Relaxed structures from a DFT study of an interstitial O2 molecule in amorphous In-Zn oxide (In:Zn = 1:2)

They can include metastable forms and reference structures, such as a clean host or a free molecule. Learned potentials proposed many of the starting structures, and made any amorphous part.

A periodic cell (In24O86Zn48, net moment 2 μB), relaxed in r2SCAN:
158
Lattice="12.6061 0 0 0 12.6061 0 0 0 12.6061" pbc="T T T"
O 4.784 4.524 0.033
Zn 4.89 8.226 0.213
Zn 4.245 12.491 0.227
O 12.563 8.34 0.277
In 8.104 9.963 0.423
Zn 1.265 11.889 0.445
O 10.247 10.253 0.515
O 9.555 5.019 0.552
Zn 11.736 6.621 0.56
O 12.515 4.886 0.846
In 11.848 1.519 0.94
Zn 8.097 3.785 0.942
O 4.237 1.751 1.094
O 6.134 9.455 1.099
Zn 2.522 2.685 1.158
Zn 8.745 0.636 1.515
In 8.64 6.755 1.478
O 1.233 1.213 1.609
O 1.876 7.113 1.728
O 7.51 2.153 1.799
O 0.785 10.662 1.845
O 7.165 5.341 1.86
O 7.875 11.478 1.946
In 5.062 5.023 2.031
O 4.814 7.154 2.016
Zn 11.384 10.935 2.018
O 10.656 0.145 2.122
O 10.652 2.748 2.111
Zn 1.417 5.256 2.067
Zn 0.724 8.714 2.053
O 4.13 11.857 2.093
Zn 5.916 11.143 2.223
O 10.645 6.741 2.333
O 2.944 4.173 2.394
In 11.011 4.667 2.527
O 8.227 8.367 2.791
Zn 2.516 11.073 2.778
Zn 4.425 1.084 2.906
Zn 3.191 7.508 3.089
In 6.198 8.31 3.131
Zn 8.704 10.252 3.345
Zn 1.333 1.058 3.56
Zn 10.694 1.459 3.616
O 0.208 4.877 3.634
O 3.022 9.387 3.632
O 10.703 9.956 3.575
O 5.305 3.828 3.705
Zn 10.996 8.02 3.722
In 6.937 2.424 3.8
O 0.384 8.217 3.97
O 6.045 10.27 3.956
O 3.066 1.746 4.205
O 5.71 0.776 4.345
O 8.959 1.635 4.439
O 1.438 11.767 4.377
O 12.383 1.708 4.538
O 2.824 6.161 4.526
In 3.309 3.928 4.591
Zn 0.864 6.449 4.656
O 10.321 4.442 4.851
O 5.358 7.818 5.031
In 1.397 9.729 5.078
Zn 4.395 9.667 5.061
O 8.705 10.767 5.213
Zn 6.287 11.681 5.301
In 12.365 3.699 5.412
Zn 9.103 0.087 5.532
O 7.266 3.31 5.676
O 10.567 7.864 5.659
Zn 0.157 0 5.777
Zn 9.243 3.129 5.797
Zn 9.674 6.058 5.767
In 10.617 10.093 5.755
In 3.745 0.704 5.91
O 1.766 3.588 6.085
O 4.4 11.352 6.104
In 3.805 6.855 6.263
O 2.798 8.816 6.338
O 10.893 12.523 6.33
O 4.339 4.632 6.429
O 0.172 5.789 6.361
O 7.883 6.476 6.41
In 6.389 5.034 6.486
O 12.559 10.283 6.517
Zn 6.691 8.054 6.65
O 7.462 12.523 6.657
O 1.808 0.484 6.825
O 6.448 9.841 7.147
Zn 11.623 7.121 7.18
Zn 8.111 10.706 7.207
In 6.989 1.797 7.34
O 4.835 1.653 7.437
O 11.939 2.771 7.399
O 9.095 2.421 7.611
O 5.502 6.819 7.615
Zn 1.241 2.167 7.681
O 10.228 5.783 7.74
Zn 10.637 1.18 7.848
In 1.47 5.023 7.829
O 9.919 10.214 7.827
Zn 4.768 10.443 7.876
O 2.694 6.664 8.125
O 6.523 3.811 8.232
Zn 2.031 8.61 8.15
Zn 8.623 6.548 8.438
In 4.423 3.552 8.46
Zn 10.981 4.133 8.483
O 0.058 8.037 8.549
Zn 2.219 12.138 8.471
In 12.015 10.082 8.602
O 2.376 3.423 8.783
O 8.098 8.229 9.149
O 3.829 9.044 9.058
O 1.422 10.454 9.131
O 4.056 11.766 9.17
O 12.583 4.904 9.417
In 4.505 7.118 9.427
O 1.422 1.019 9.455
O 7.147 1.307 9.502
Zn 9.117 9.724 9.594
O 10.801 0.498 9.718
Zn 5.198 0.627 9.688
In 7.897 3.397 9.707
O 4.525 5.116 9.978
Zn -0.001 6.803 10.039
O 6.197 10.045 10.022
O 9.914 3.707 10.123
O 7.971 5.636 10.171
O 4.469 2.313 10.333
Zn 2.553 2.184 10.429
O 10.955 9.923 10.387
Zn 12.576 0.829 10.549
In 3.063 10.329 10.589
Zn 7.57 7.55 10.846
Zn 10.18 2.017 10.941
Zn 7.623 0.174 11.057
O 5.633 10.259 11.078
O 8.377 10.935 11.063
Zn 9.669 5.386 11.226
O 1.624 6.114 11.23
Zn 6.108 5.263 11.294
O 11.081 6.73 11.26
O 5.701 7.25 11.277
Zn 3.239 4.929 11.447
In 0.329 4.312 11.454
In 10.388 11.675 11.492
O 11.973 2.466 11.66
O 7.19 3.534 11.711
O 5.824 0.342 11.79
O 2.142 3.336 11.932
O 2.715 11.929 11.859
Zn 10.845 8.702 11.95
O 3.231 8.818 12.013
O 9.216 0.814 12.133
In 5.5 2.448 12.214
O 12.22 12.433 12.191
Zn 1.803 7.636 12.418
O 8.685 8.023 12.372

A periodic cell (In24O86Zn48, net moment 2 μB), relaxed in HSE06:
158
Lattice="12.6061 0 0 0 12.6061 0 0 0 12.6061" pbc="T T T"
O 4.777 4.528 0.029
Zn 4.891 8.225 0.206
Zn 4.228 12.495 0.222
O 12.564 8.328 0.293
In 8.118 9.965 0.418
Zn 1.245 11.863 0.418
O 10.253 10.265 0.503
O 9.545 5.022 0.561
Zn 11.71 6.619 0.557
O 12.523 4.901 0.849
In 11.867 1.52 0.948
Zn 8.075 3.79 0.938
O 4.24 1.756 1.077
O 6.151 9.443 1.095
Zn 2.528 2.692 1.152
Zn 8.753 0.627 1.527
In 8.634 6.748 1.492
O 1.236 1.226 1.618
O 1.888 7.123 1.738
O 7.551 2.16 1.835
O 7.152 5.35 1.843
O 0.79 10.664 1.844
O 7.889 11.456 1.941
In 5.064 5.019 2.023
O 4.821 7.145 2.023
Zn 11.376 10.942 2.028
O 10.673 0.161 2.123
O 10.701 2.762 2.115
Zn 1.418 5.273 2.083
Zn 0.736 8.717 2.064
O 4.137 11.86 2.086
Zn 5.92 11.122 2.22
O 10.633 6.727 2.341
O 2.942 4.177 2.398
In 11.029 4.673 2.527
O 8.215 8.328 2.828
Zn 2.519 11.075 2.783
Zn 4.425 1.089 2.898
Zn 3.202 7.508 3.099
In 6.194 8.304 3.123
Zn 8.693 10.221 3.358
Zn 1.337 1.071 3.569
Zn 10.7 1.482 3.614
O 0.202 4.891 3.642
O 3.016 9.391 3.637
O 10.701 9.945 3.577
O 5.302 3.812 3.678
Zn 11.002 8.013 3.728
In 6.945 2.421 3.807
O 0.389 8.218 3.981
O 6.058 10.257 3.953
O 3.079 1.742 4.217
O 5.729 0.778 4.311
O 8.972 1.625 4.45
O 1.427 11.759 4.382
O 12.39 1.722 4.547
O 2.83 6.159 4.534
In 3.322 3.929 4.585
Zn 0.873 6.449 4.674
O 10.331 4.438 4.87
O 5.346 7.813 5.015
Zn 4.399 9.669 5.048
In 1.396 9.729 5.08
O 8.729 10.765 5.218
Zn 6.277 11.702 5.283
In 12.37 3.708 5.414
Zn 9.123 0.085 5.556
O 7.262 3.306 5.673
O 10.566 7.853 5.661
Zn 0.158 0.012 5.772
Zn 9.241 3.118 5.793
Zn 9.671 6.052 5.787
In 10.616 10.068 5.757
In 3.74 0.707 5.918
O 1.768 3.609 6.064
O 4.398 11.364 6.083
In 3.807 6.851 6.256
O 2.794 8.814 6.331
O 4.358 4.631 6.412
O 0.175 5.788 6.376
O 7.872 6.458 6.422
O 10.911 12.525 6.354
In 6.395 5.019 6.492
O 12.546 10.242 6.514
Zn 6.67 8.042 6.625
O 7.46 12.524 6.648
O 1.817 0.488 6.829
Zn 11.621 7.115 7.188
O 6.44 9.824 7.152
Zn 8.1 10.695 7.181
In 6.997 1.79 7.342
O 4.848 1.665 7.409
O 11.942 2.793 7.398
O 9.085 2.41 7.607
O 5.49 6.811 7.604
Zn 1.238 2.173 7.666
In 1.467 5.023 7.827
O 10.224 5.792 7.759
O 9.921 10.205 7.822
Zn 10.635 1.19 7.858
Zn 4.748 10.436 7.853
O 2.697 6.651 8.105
Zn 2.028 8.596 8.141
O 6.525 3.806 8.232
In 4.43 3.552 8.44
Zn 10.984 4.144 8.499
Zn 8.61 6.55 8.451
Zn 2.206 12.149 8.49
O 0.058 8.03 8.562
In 12.016 10.063 8.592
O 2.39 3.428 8.745
O 3.82 9.03 9.061
O 1.41 10.454 9.127
O 8.124 8.228 9.186
O 4.049 11.755 9.164
O 12.598 4.892 9.436
In 4.508 7.113 9.408
O 1.407 1.035 9.456
O 7.144 1.31 9.497
Zn 9.136 9.732 9.597
O 10.791 0.518 9.734
Zn 5.192 0.62 9.693
In 7.882 3.393 9.713
O 4.515 5.118 9.96
O 6.207 10.064 10.008
O 9.887 3.703 10.123
Zn 12.596 6.79 10.052
O 7.954 5.627 10.185
O 4.459 2.316 10.304
Zn 2.544 2.214 10.399
O 10.973 9.956 10.382
Zn 12.56 0.851 10.55
In 3.045 10.313 10.573
Zn 7.572 7.543 10.867
Zn 10.184 2.028 10.963
Zn 7.62 0.188 11.07
O 5.673 10.259 11.057
O 8.383 10.942 11.074
Zn 9.656 5.384 11.236
O 1.617 6.117 11.243
Zn 6.094 5.264 11.282
O 11.064 6.744 11.264
O 5.688 7.253 11.254
Zn 3.236 4.938 11.435
In 0.337 4.316 11.473
In 10.383 11.691 11.494
O 11.973 2.483 11.681
O 7.165 3.515 11.706
O 5.806 0.357 11.773
O 2.142 3.341 11.921
Zn 10.883 8.734 11.944
O 2.713 11.892 11.857
O 3.23 8.822 12.003
O 9.211 0.814 12.139
In 5.465 2.456 12.179
O 12.21 12.448 12.19
Zn 1.806 7.638 12.43
O 8.664 8.02 12.406

A periodic cell (In24O86Zn48, charge -1, net moment 1 μB), relaxed in r2SCAN:
158
Lattice="12.6061 0 0 0 12.6061 0 0 0 12.6061" pbc="T T T"
O 5.004 4.443 0.055
Zn 1.145 11.507 0.149
Zn 5.032 8.234 0.178
Zn 4.174 12.525 0.223
Zn 11.546 6.287 0.446
In 8.078 10.031 0.397
O 10.222 10.377 0.464
O 9.687 5.213 0.584
Zn 8.206 3.878 0.944
O 12.575 4.776 0.862
In 11.949 1.592 0.959
O 4.317 1.754 1.123
O 6.116 9.563 1.057
Zn 2.601 2.703 1.214
O 11.339 7.904 1.416
Zn 8.784 0.699 1.467
In 8.679 6.859 1.569
O 1.794 7.17 1.637
O 1.252 1.387 1.728
O 0.715 10.513 1.731
O 7.52 2.225 1.753
O 7.211 5.399 1.78
O 7.853 11.578 1.918
In 5.133 5.062 2.034
O 4.819 7.189 2.014
Zn 0.512 8.585 1.979
Zn 11.356 10.999 1.994
O 10.688 0.219 2.11
O 10.605 2.8 2.068
Zn 1.428 5.274 2.055
O 4.055 11.863 2.079
Zn 5.885 11.223 2.185
O 3.017 4.264 2.38
In 10.989 4.651 2.728
O 8.178 8.553 2.715
Zn 2.418 11.046 2.683
Zn 4.407 1.05 2.921
Zn 3.137 7.548 3.013
In 6.163 8.408 3.117
O 9.906 6.346 3.263
Zn 8.705 10.388 3.304
Zn 10.936 8.059 3.488
O 10.685 10.024 3.542
Zn 1.335 1.098 3.623
Zn 10.708 1.515 3.608
O 3.005 9.404 3.601
O 5.368 3.888 3.723
O 0.247 4.896 3.655
In 6.953 2.432 3.786
O 5.974 10.347 3.925
O 0.336 8.188 3.991
O 3.094 1.794 4.217
O 5.724 0.789 4.339
O 1.393 11.764 4.296
O 8.962 1.663 4.426
O 2.855 6.203 4.495
O 12.371 1.736 4.582
In 3.354 3.97 4.593
Zn 0.892 6.464 4.687
O 10.414 4.35 5.045
O 5.419 7.871 5.045
In 1.365 9.72 5.031
Zn 4.352 9.71 5.053
Zn 9.519 6.187 5.211
O 8.692 10.816 5.189
Zn 6.301 11.683 5.31
Zn 9.127 0.117 5.526
In 12.424 3.695 5.499
O 10.496 7.916 5.572
O 7.28 3.297 5.687
In 10.593 10.062 5.702
Zn 0.14 12.557 5.793
In 3.764 0.724 5.9
Zn 9.246 3.106 5.875
O 1.83 3.604 6.128
O 4.412 11.372 6.135
In 3.862 6.88 6.236
O 2.8 8.816 6.289
O 10.874 0.01 6.369
O 4.372 4.664 6.425
O 0.225 5.773 6.394
O 7.996 6.426 6.409
O 12.534 10.399 6.43
In 6.428 5.029 6.508
O 7.476 12.552 6.647
Zn 6.75 8.064 6.676
O 1.821 0.5 6.794
Zn 11.555 7.116 6.944
O 6.497 9.87 7.13
Zn 8.145 10.759 7.211
In 6.964 1.792 7.347
O 4.824 1.676 7.428
O 11.992 2.788 7.499
O 5.572 6.813 7.601
Zn 1.303 2.169 7.721
O 9.082 2.453 7.711
O 9.931 10.223 7.784
Zn 10.662 1.223 7.889
In 1.534 5.059 7.897
Zn 4.841 10.437 7.907
O 2.77 6.695 8.115
Zn 2.047 8.602 8.111
O 6.556 3.791 8.236
O 10.472 6.009 8.21
Zn 8.669 6.577 8.382
O 0.018 8.075 8.351
Zn 2.293 12.125 8.412
In 4.459 3.534 8.497
Zn 11.073 4.153 8.56
In 12.026 10.093 8.564
O 2.415 3.421 8.843
O 1.489 10.432 8.929
O 8.03 8.244 9.079
O 3.924 9.032 9.055
O 4.12 11.746 9.197
In 4.563 7.092 9.433
O 1.484 0.97 9.452
O 7.155 1.271 9.493
O 0.078 4.964 9.484
Zn 11.906 6.787 9.596
Zn 9.108 9.693 9.551
O 10.842 0.544 9.741
In 7.987 3.346 9.656
Zn 5.237 0.586 9.777
O 4.657 5.087 9.965
O 7.976 5.642 10.133
O 9.972 3.738 10.169
O 10.905 9.897 10.345
O 4.573 2.304 10.395
Zn 2.667 2.047 10.465
Zn 0.021 0.895 10.563
In 3.074 10.281 10.558
Zn 7.607 7.6 10.818
Zn 7.627 0.124 11.018
Zn 10.236 2.061 11.022
O 8.309 10.897 10.998
Zn 9.615 5.421 11.201
Zn 6.243 5.232 11.263
O 11.011 6.83 11.256
O 5.763 7.225 11.266
In 0.555 4.328 11.447
O 1.975 5.915 11.37
O 0.863 9.866 11.397
In 10.393 11.692 11.398
Zn 3.467 4.732 11.503
O 12.053 2.522 11.652
O 7.377 3.485 11.701
O 5.85 0.274 11.842
O 2.707 11.936 11.796
O 0.434 8.704 11.882
O 2.257 3.189 11.953
O 3.408 8.851 12.025
O 9.208 0.808 12.088
Zn 10.782 8.699 12.121
O 12.203 12.495 12.197
In 5.706 2.385 12.31
Zn 2.127 7.501 12.336
O 8.64 8.068 12.392

A periodic cell (In24O86Zn48, charge -1, net moment 1 μB), relaxed in HSE06:
158
Lattice="12.6061 0 0 0 12.6061 0 0 0 12.6061" pbc="T T T"
O 4.984 4.451 0.043
Zn 1.135 11.508 0.14
Zn 5.04 8.242 0.167
Zn 4.171 12.52 0.22
In 8.082 10.046 0.379
Zn 11.5 6.295 0.453
O 10.22 10.386 0.453
O 9.66 5.215 0.581
Zn 8.168 3.878 0.935
O 12.568 4.809 0.867
In 11.967 1.584 0.972
O 4.319 1.759 1.101
O 6.138 9.552 1.054
Zn 2.606 2.711 1.204
O 11.351 7.915 1.424
Zn 8.797 0.686 1.484
In 8.654 6.846 1.578
O 1.805 7.183 1.649
O 1.259 1.4 1.741
O 0.725 10.52 1.731
O 7.578 2.231 1.801
O 7.185 5.404 1.758
O 7.867 11.552 1.915
In 5.122 5.055 2.023
O 4.824 7.183 2.02
Zn 0.52 8.591 2.002
Zn 11.352 10.994 2.001
O 10.708 0.225 2.118
O 10.665 2.806 2.083
Zn 1.422 5.291 2.066
O 4.071 11.867 2.077
Zn 5.894 11.203 2.193
O 3.011 4.27 2.381
In 11.002 4.646 2.746
Zn 2.427 11.047 2.691
O 8.159 8.499 2.768
Zn 4.413 1.063 2.909
Zn 3.145 7.549 3.024
In 6.152 8.398 3.118
O 9.905 6.324 3.246
Zn 8.691 10.347 3.313
Zn 10.939 8.044 3.479
O 10.678 10.007 3.544
Zn 1.344 1.11 3.637
Zn 10.72 1.526 3.614
O 3.006 9.408 3.61
O 5.363 3.867 3.691
O 0.244 4.907 3.664
In 6.969 2.433 3.794
O 5.99 10.33 3.93
O 0.344 8.189 4.01
O 3.114 1.789 4.231
O 5.753 0.791 4.297
O 1.395 11.759 4.306
O 8.982 1.657 4.448
O 2.861 6.2 4.503
O 12.384 1.747 4.596
In 3.368 3.97 4.587
Zn 0.901 6.462 4.705
O 5.405 7.867 5.038
In 1.366 9.722 5.032
O 10.425 4.35 5.053
Zn 4.355 9.713 5.054
Zn 9.514 6.181 5.201
O 8.719 10.814 5.191
Zn 6.293 11.714 5.287
In 12.433 3.702 5.502
Zn 9.155 0.112 5.55
O 10.503 7.892 5.571
O 7.281 3.302 5.682
In 10.592 10.022 5.696
Zn 0.142 12.556 5.795
In 3.757 0.721 5.91
Zn 9.25 3.102 5.872
O 1.835 3.623 6.109
O 4.425 11.385 6.123
In 3.86 6.876 6.232
O 2.794 8.812 6.282
O 10.894 0.026 6.4
O 4.394 4.667 6.406
O 0.228 5.768 6.409
O 7.989 6.415 6.409
O 12.519 10.375 6.419
In 6.437 5.022 6.515
Zn 6.73 8.055 6.649
O 7.478 12.556 6.636
O 1.832 0.502 6.801
Zn 11.553 7.105 6.96
O 6.501 9.849 7.156
Zn 8.141 10.751 7.18
In 6.975 1.79 7.342
O 4.84 1.693 7.394
O 11.998 2.812 7.5
O 5.564 6.806 7.591
Zn 1.301 2.176 7.703
O 9.073 2.458 7.713
O 9.935 10.21 7.77
Zn 10.661 1.241 7.904
In 1.526 5.064 7.904
Zn 4.845 10.437 7.906
O 2.772 6.684 8.098
Zn 2.045 8.599 8.103
O 6.558 3.787 8.233
O 10.47 6.01 8.228
Zn 8.664 6.58 8.389
O 0.013 8.071 8.362
Zn 2.274 12.132 8.435
In 4.465 3.538 8.468
Zn 11.075 4.158 8.583
In 12.024 10.079 8.551
O 2.429 3.43 8.804
O 1.477 10.431 8.925
O 8.062 8.242 9.114
O 3.914 9.022 9.053
O 4.114 11.739 9.19
In 4.569 7.094 9.414
O 1.465 0.988 9.451
O 7.153 1.272 9.482
O 0.088 4.958 9.506
Zn 11.9 6.777 9.608
Zn 9.124 9.709 9.55
In 7.975 3.338 9.656
Zn 5.237 0.578 9.77
O 10.832 0.565 9.76
O 4.644 5.092 9.939
O 7.962 5.633 10.139
O 9.947 3.728 10.174
O 10.918 9.934 10.336
Zn 2.648 2.091 10.429
O 4.557 2.305 10.353
In 3.07 10.269 10.547
Zn 0.006 0.915 10.568
Zn 7.607 7.596 10.834
Zn 7.628 0.143 11.03
Zn 10.239 2.066 11.049
O 8.312 10.909 11.002
Zn 6.224 5.235 11.245
Zn 9.601 5.415 11.203
O 5.754 7.228 11.244
O 10.987 6.838 11.259
O 1.958 5.919 11.385
O 0.858 9.83 11.386
In 10.396 11.703 11.402
In 0.548 4.339 11.475
Zn 3.455 4.747 11.477
O 12.052 2.535 11.681
O 7.341 3.464 11.689
O 5.835 0.294 11.817
O 2.716 11.895 11.799
O 2.251 3.199 11.941
O 0.436 8.698 11.865
O 3.415 8.841 12.002
O 9.207 0.802 12.1
Zn 10.773 8.703 12.134
In 5.646 2.399 12.249
O 12.202 12.504 12.198
Zn 2.137 7.499 12.352
O 8.623 8.073 12.423

A periodic cell (In24O86Zn48, charge -2), relaxed in r2SCAN:
158
Lattice="12.6061 0 0 0 12.6061 0 0 0 12.6061" pbc="T T T"
O 4.9 4.526 0.03
Zn 5.055 8.246 0.156
Zn 4.12 12.551 0.207
In 8.108 9.999 0.446
Zn 11.519 6.26 0.501
O 10.247 10.359 0.49
O 9.677 5.203 0.607
Zn 8.168 3.919 0.939
O 12.589 4.759 0.851
In 11.964 1.567 0.978
O 6.1 9.598 1.039
O 4.276 1.798 1.103
Zn 2.583 2.786 1.197
Zn 8.792 0.728 1.494
O 11.268 7.865 1.474
In 8.736 6.878 1.614
O 7.185 5.471 1.726
O 1.785 7.167 1.654
O 0.696 10.472 1.735
O 1.251 1.505 1.769
O 7.544 2.265 1.782
O 7.864 11.597 1.93
In 5.12 5.108 2.02
O 4.797 7.234 2.006
Zn 0.451 8.552 1.974
Zn 11.356 10.984 2.034
O 10.695 0.211 2.139
O 10.636 2.795 2.089
Zn 1.391 5.277 2.082
O 4.05 11.899 2.076
Zn 5.886 11.261 2.171
O 3.018 4.316 2.392
Zn 2.387 11.079 2.635
O 8.165 8.618 2.659
In 10.933 4.646 2.805
Zn 4.398 1.089 2.9
Zn 3.119 7.576 3.03
In 6.155 8.444 3.097
Zn 8.722 10.418 3.335
O 9.87 6.346 3.375
Zn 1.34 1.139 3.64
Zn 10.716 1.523 3.632
Zn 10.928 8.026 3.596
O 2.989 9.446 3.571
O 10.687 10.004 3.589
O 5.381 3.931 3.714
O 0.224 4.926 3.672
In 6.959 2.458 3.802
O 5.979 10.384 3.914
O 0.337 8.192 3.99
O 3.105 1.84 4.209
O 5.714 0.818 4.33
O 1.372 11.793 4.274
O 8.957 1.65 4.439
O 2.841 6.23 4.508
O 12.376 1.744 4.612
In 3.359 4.012 4.589
Zn 0.871 6.487 4.727
O 10.431 4.275 5.019
O 5.38 7.924 5.015
In 1.338 9.752 5.002
Zn 4.327 9.754 5.024
O 8.71 10.82 5.223
Zn 6.31 11.703 5.309
In 12.434 3.703 5.521
Zn 9.653 6.131 5.468
Zn 9.145 0.122 5.561
O 7.287 3.31 5.704
O 10.597 7.909 5.702
In 10.603 10.038 5.764
Zn 0.147 12.566 5.811
In 3.79 0.771 5.882
Zn 9.252 3.089 5.905
O 1.841 3.646 6.128
O 4.413 11.41 6.119
In 3.856 6.914 6.241
O 2.787 8.837 6.236
O 7.91 6.514 6.322
O 10.888 0.041 6.397
O 4.383 4.696 6.424
O 0.213 5.807 6.422
In 6.438 5.064 6.493
O 12.543 10.403 6.453
Zn 6.726 8.107 6.623
O 7.467 12.571 6.657
O 1.842 0.564 6.772
O 6.508 9.903 7.13
Zn 11.582 7.109 7.209
Zn 8.159 10.781 7.238
O 4.826 1.732 7.418
In 6.965 1.812 7.375
O 12.003 2.816 7.53
O 5.553 6.867 7.599
Zn 1.302 2.207 7.721
O 9.073 2.435 7.731
O 10.213 5.759 7.688
O 9.945 10.267 7.829
Zn 10.685 1.247 7.917
In 1.516 5.107 7.906
Zn 4.86 10.501 7.897
O 2.762 6.74 8.121
Zn 2.07 8.67 8.056
O 6.559 3.838 8.246
Zn 8.653 6.587 8.348
Zn 2.358 12.21 8.387
In 4.458 3.6 8.481
Zn 11.057 4.241 8.543
O 0.083 8.075 8.513
In 12.079 10.108 8.663
O 2.41 3.475 8.839
O 1.537 10.52 8.785
O 3.931 9.096 8.99
O 8.067 8.238 9.085
O 4.141 11.794 9.193
In 4.583 7.187 9.446
O 1.496 1.012 9.461
O 7.154 1.307 9.527
O 0.025 5.057 9.466
Zn 9.099 9.717 9.571
In 7.995 3.388 9.671
O 10.861 0.529 9.756
Zn 5.235 0.623 9.797
O 4.612 5.166 9.96
O 8.026 5.646 10.122
O 9.993 3.736 10.176
Zn 0.104 7.017 10.172
O 4.551 2.355 10.365
O 10.871 9.916 10.375
Zn 2.642 2.143 10.452
In 2.997 10.265 10.515
Zn 0.05 0.834 10.586
Zn 7.687 7.586 10.833
Zn 10.249 2.044 11.004
O 8.29 10.913 11.041
Zn 7.601 0.142 11.068
Zn 9.68 5.444 11.184
O 5.832 7.25 11.248
O 0.867 9.825 11.192
Zn 6.215 5.275 11.269
O 1.783 6.038 11.256
O 11.092 6.766 11.266
In 0.455 4.312 11.425
Zn 3.364 4.881 11.444
In 10.371 11.695 11.439
O 12.06 2.478 11.658
O 7.309 3.546 11.704
O 0.407 8.538 11.739
O 3.473 8.699 11.829
O 2.686 11.864 11.823
O 5.814 0.338 11.851
O 2.24 3.305 11.931
O 9.202 0.831 12.106
Zn 10.876 8.688 12.115
O 12.204 12.466 12.218
In 5.622 2.457 12.272
Zn 2.076 7.571 12.39
O 8.69 8.057 12.405
Zn 1.041 11.223 12.597

A periodic cell (In24O86Zn48, charge -2), relaxed in HSE06:
158
Lattice="12.6061 0 0 0 12.6061 0 0 0 12.6061" pbc="T T T"
O 4.889 4.529 0.021
Zn 5.057 8.262 0.155
Zn 4.112 12.546 0.203
In 8.122 10.01 0.424
Zn 11.474 6.269 0.504
O 10.252 10.364 0.471
O 9.652 5.208 0.597
Zn 8.143 3.908 0.927
O 12.587 4.797 0.85
In 11.981 1.564 0.986
O 6.137 9.581 1.047
O 4.278 1.802 1.083
Zn 2.585 2.79 1.189
Zn 8.806 0.711 1.505
O 11.297 7.883 1.475
In 8.698 6.857 1.62
O 7.164 5.455 1.715
O 1.8 7.178 1.662
O 0.708 10.485 1.732
O 1.256 1.514 1.78
O 7.597 2.264 1.823
O 7.884 11.568 1.923
In 5.11 5.097 2.012
O 4.812 7.222 2.019
Zn 0.472 8.563 1.992
Zn 11.356 10.983 2.033
O 10.714 0.22 2.14
O 10.687 2.807 2.099
Zn 1.388 5.298 2.091
O 4.067 11.9 2.068
Zn 5.899 11.238 2.173
O 3.012 4.318 2.393
Zn 2.399 11.076 2.644
O 8.156 8.556 2.724
In 10.946 4.64 2.828
Zn 4.401 1.096 2.889
Zn 3.132 7.578 3.035
In 6.151 8.436 3.101
O 9.875 6.327 3.345
Zn 8.71 10.376 3.341
Zn 10.726 1.534 3.633
Zn 10.931 8.018 3.567
O 2.993 9.449 3.584
O 10.683 9.994 3.583
Zn 1.347 1.148 3.653
O 5.374 3.908 3.686
O 0.223 4.934 3.681
In 6.972 2.455 3.806
O 5.995 10.37 3.918
O 0.347 8.197 4.005
O 3.122 1.83 4.223
O 5.738 0.82 4.291
O 1.378 11.786 4.286
O 8.977 1.644 4.459
O 2.846 6.226 4.512
O 12.386 1.755 4.622
In 3.369 4.007 4.582
Zn 0.877 6.486 4.739
O 10.44 4.282 5.03
O 5.369 7.919 5.009
In 1.345 9.751 5.007
Zn 4.335 9.757 5.028
O 8.736 10.816 5.224
Zn 6.3 11.737 5.286
In 12.44 3.709 5.525
Zn 9.643 6.134 5.456
Zn 9.172 0.116 5.584
O 7.286 3.309 5.696
O 10.601 7.887 5.686
In 10.603 9.998 5.75
Zn 0.149 12.562 5.813
In 3.782 0.764 5.892
Zn 9.253 3.084 5.9
O 1.845 3.658 6.107
O 4.428 11.419 6.113
In 3.852 6.907 6.23
O 2.789 8.836 6.239
O 7.902 6.494 6.325
O 10.908 0.058 6.428
O 4.4 4.694 6.402
O 0.218 5.799 6.434
O 12.529 10.381 6.438
In 6.442 5.049 6.492
Zn 6.709 8.092 6.597
O 7.47 12.571 6.645
O 1.852 0.561 6.78
Zn 11.576 7.094 7.209
O 6.506 9.872 7.167
Zn 8.15 10.766 7.203
O 4.843 1.741 7.385
In 6.976 1.806 7.37
O 12.009 2.842 7.529
O 5.544 6.854 7.58
Zn 1.3 2.21 7.706
O 9.061 2.438 7.73
O 10.209 5.769 7.721
O 9.947 10.241 7.808
Zn 10.685 1.27 7.932
In 1.511 5.105 7.908
Zn 4.856 10.487 7.907
O 2.765 6.724 8.098
Zn 2.07 8.664 8.057
O 6.56 3.832 8.239
Zn 8.639 6.586 8.364
Zn 2.332 12.209 8.414
In 4.464 3.591 8.455
O 0.078 8.069 8.511
Zn 11.062 4.253 8.566
In 12.073 10.091 8.637
O 2.425 3.48 8.802
O 1.518 10.511 8.789
O 3.91 9.074 9.025
O 8.091 8.235 9.124
O 4.13 11.781 9.187
In 4.588 7.167 9.408
O 1.473 1.03 9.456
O 7.148 1.306 9.514
O 0.043 5.049 9.49
Zn 9.118 9.724 9.569
In 7.979 3.38 9.669
Zn 5.232 0.609 9.792
O 10.85 0.556 9.773
O 4.605 5.157 9.935
O 7.994 5.64 10.14
O 9.963 3.735 10.178
Zn 0.092 7.018 10.179
O 4.535 2.348 10.329
Zn 2.625 2.172 10.424
O 10.889 9.956 10.358
In 2.986 10.261 10.525
Zn 0.034 0.862 10.592
Zn 7.657 7.589 10.852
Zn 10.253 2.058 11.03
O 8.298 10.924 11.043
Zn 7.603 0.158 11.075
Zn 9.66 5.447 11.186
O 5.789 7.256 11.226
O 0.868 9.817 11.203
Zn 6.198 5.274 11.254
O 1.79 6.056 11.266
O 11.074 6.781 11.264
Zn 3.361 4.89 11.425
In 10.376 11.711 11.436
In 0.46 4.331 11.453
O 12.06 2.501 11.683
O 7.28 3.516 11.694
O 0.415 8.554 11.725
O 5.802 0.35 11.83
O 2.68 11.875 11.802
O 2.236 3.316 11.919
O 3.452 8.79 11.927
O 9.202 0.827 12.113
Zn 10.904 8.704 12.118
In 5.574 2.463 12.222
O 12.2 12.48 12.219
Zn 2.079 7.591 12.393
O 8.653 8.053 12.437
Zn 1.037 11.232 12.589
